Relaxed structures: P4/mbm KAlF4(001) on Pnna GeAsSe(001)

2 cells of KAlF4(001) on 1 of GeAsSe(001), with [100] along [100]; the film is strained by +2.3% and +2.2% in the plane and −0.7% along its normal. The learned potential PET-MAD placed the film on the substrate, for up to three pairs of terminations. DFT then relaxed up to 6 Å on each side of the interface, with the rest of the substrate held and the rest of the film rigid, and the same atoms of each slab alone.

The interface (12 Al, 16 As, 48 F, 16 Ge, 12 K and 16 Se atoms), relaxed in r2SCAN+rVV10:
120
Lattice="5.0911 0 0 0 10.1889 0 0 0 56" pbc="T T F"
Se 4.739 1.583 7.521
Se 2.9 8.609 7.519
As 2.148 4.232 7.797
As 0.402 5.965 7.796
Ge 3.823 0 9.004
Ge 1.03 2.556 9.195
Ge 1.521 7.64 9.197
Ge 3.821 5.096 9.4
As 2.145 0.879 10.596
As 0.406 9.315 10.601
Se 4.718 3.491 10.875
Se 2.925 6.698 10.875
Se 2.181 3.502 13.498
Se 0.365 6.687 13.498
As 4.691 0.873 13.733
As 2.945 9.316 13.733
Ge 1.273 5.094 14.984
Ge 3.595 2.547 15.16
Ge 4.041 7.642 15.16
Ge 1.273 0 15.335
As 4.691 4.222 16.586
As 2.945 5.967 16.586
Se 2.181 1.592 16.821
Se 0.365 8.597 16.821
Se 4.726 1.592 19.42
Se 2.91 8.597 19.42
As 2.146 4.222 19.655
As 0.4 5.967 19.655
Ge 3.818 0 20.906
Ge 1.05 2.547 21.081
Ge 1.496 7.642 21.081
Ge 3.818 5.094 21.257
As 2.146 0.873 22.508
As 0.4 9.316 22.508
Se 4.726 3.502 22.743
Se 2.91 6.687 22.743
Se 2.172 3.434 25.384
Se 0.359 6.692 25.376
As 4.694 0.835 25.694
As 2.935 9.304 25.693
Ge 1.269 5.069 26.819
Ge 3.569 2.513 27.08
Ge 4.058 7.618 27.073
Ge 1.269 10.164 27.316
As 4.697 4.211 28.427
As 2.929 5.928 28.432
Se 2.182 1.585 28.785
Se 0.366 8.536 28.773
K 3.765 10.008 31.559
K 3.767 4.908 31.685
F 1.225 9.951 32.147
F 3.717 2.369 32.164
F 1.226 4.854 32.178
F 3.723 7.459 32.161
F 2.73 0.813 33.916
F 0.164 1.294 33.88
Al 3.753 2.332 33.922
Al 1.206 4.888 33.935
F 2.722 5.922 33.947
F 0.15 6.383 33.898
Al 3.749 7.447 33.92
F 4.772 8.965 33.921
Al 1.206 9.983 33.908
F 2.257 3.389 33.999
F 4.779 3.856 33.954
F 2.243 8.479 33.976
F 3.783 2.296 35.684
F 1.187 4.923 35.695
F 3.783 7.434 35.682
F 1.188 10.017 35.672
K 1.218 2.344 36.973
K 3.763 4.891 36.974
K 1.218 7.439 36.973
K 3.763 9.985 36.974
F 3.766 2.344 38.256
F 1.216 4.892 38.257
F 3.766 7.438 38.256
F 1.216 9.986 38.257
F 2.756 0.804 40.015
F 0.211 1.337 40.017
Al 3.764 2.344 40.015
F 2.226 3.352 40.014
F 4.77 3.885 40.015
Al 1.218 4.891 40.015
F 2.756 5.899 40.015
F 0.211 6.431 40.017
Al 3.764 7.439 40.015
F 2.226 8.447 40.014
F 4.77 8.979 40.015
Al 1.218 9.986 40.015
F 3.763 2.345 41.774
F 1.219 4.89 41.774
F 3.763 7.439 41.774
F 1.219 9.984 41.774
K 1.218 2.344 43.056
K 3.763 4.891 43.057
K 1.218 7.439 43.056
K 3.763 9.985 43.057
F 3.748 2.338 44.35
F 1.212 4.898 44.351
F 3.748 7.432 44.35
F 1.212 9.992 44.351
F 2.705 0.846 46.113
F 0.181 1.323 46.109
Al 3.751 2.348 46.114
F 2.23 3.373 46.107
F 4.792 3.852 46.093
Al 1.204 4.894 46.114
F 2.705 5.941 46.113
F 0.181 6.417 46.109
Al 3.751 7.442 46.114
F 2.23 8.467 46.107
F 4.792 8.946 46.093
Al 1.204 9.989 46.114
F 3.754 2.354 47.877
F 1.196 4.887 47.877
F 3.754 7.449 47.877
F 1.196 9.981 47.877
K 1.209 2.341 48.477
K 1.209 7.435 48.477

The strained slab of P4/mbm KAlF4(001) alone (12 Al, 48 F and 12 K atoms), relaxed in r2SCAN+rVV10:
72
Lattice="5.0911 0 0 0 10.1889 0 0 0 30.24" pbc="T T F"
K 3.775 4.894 6.689
K 3.775 9.988 6.689
F 3.722 2.35 7.263
F 1.232 4.839 7.263
F 3.723 7.445 7.263
F 1.232 9.931 7.263
F 2.733 0.802 9.028
F 0.163 1.278 8.988
Al 3.755 2.327 9.022
F 4.777 3.851 9.032
Al 1.211 4.872 9.022
F 2.733 5.896 9.028
F 0.163 6.372 8.987
Al 3.755 7.421 9.022
F 4.777 8.944 9.033
Al 1.211 9.967 9.022
F 2.252 3.369 9.089
F 2.252 8.463 9.09
F 3.789 2.302 10.783
F 1.19 4.907 10.783
F 3.789 7.397 10.783
F 1.19 10.003 10.783
K 1.227 2.327 12.076
K 3.772 4.873 12.077
K 1.227 7.421 12.076
K 3.772 9.968 12.077
F 3.776 2.327 13.358
F 1.226 4.875 13.359
F 3.776 7.421 13.358
F 1.226 9.969 13.359
F 2.765 0.787 15.117
F 0.221 1.32 15.119
Al 3.774 2.327 15.117
F 2.236 3.335 15.117
F 4.78 3.868 15.118
Al 1.228 4.874 15.118
F 2.765 5.881 15.117
F 0.221 6.414 15.119
Al 3.774 7.421 15.117
F 2.236 8.429 15.117
F 4.78 8.962 15.118
Al 1.228 9.969 15.118
F 3.772 2.328 16.877
F 1.229 4.873 16.876
F 3.772 7.422 16.877
F 1.229 9.967 16.876
K 1.227 2.327 18.158
K 3.772 4.873 18.16
K 1.227 7.421 18.158
K 3.772 9.968 18.16
F 3.758 2.32 19.453
F 1.222 4.881 19.453
F 3.758 7.415 19.453
F 1.222 9.975 19.453
F 2.715 0.829 21.216
F 0.19 1.306 21.212
Al 3.761 2.331 21.216
F 2.239 3.356 21.21
F 4.802 3.834 21.195
Al 1.214 4.877 21.217
F 2.715 5.924 21.216
F 0.19 6.4 21.212
Al 3.761 7.425 21.216
F 2.239 8.45 21.21
F 4.802 8.929 21.195
Al 1.214 9.971 21.217
F 3.764 2.337 22.979
F 1.206 4.87 22.979
F 3.764 7.431 22.979
F 1.206 9.964 22.979
K 1.218 2.324 23.58
K 1.218 7.418 23.58
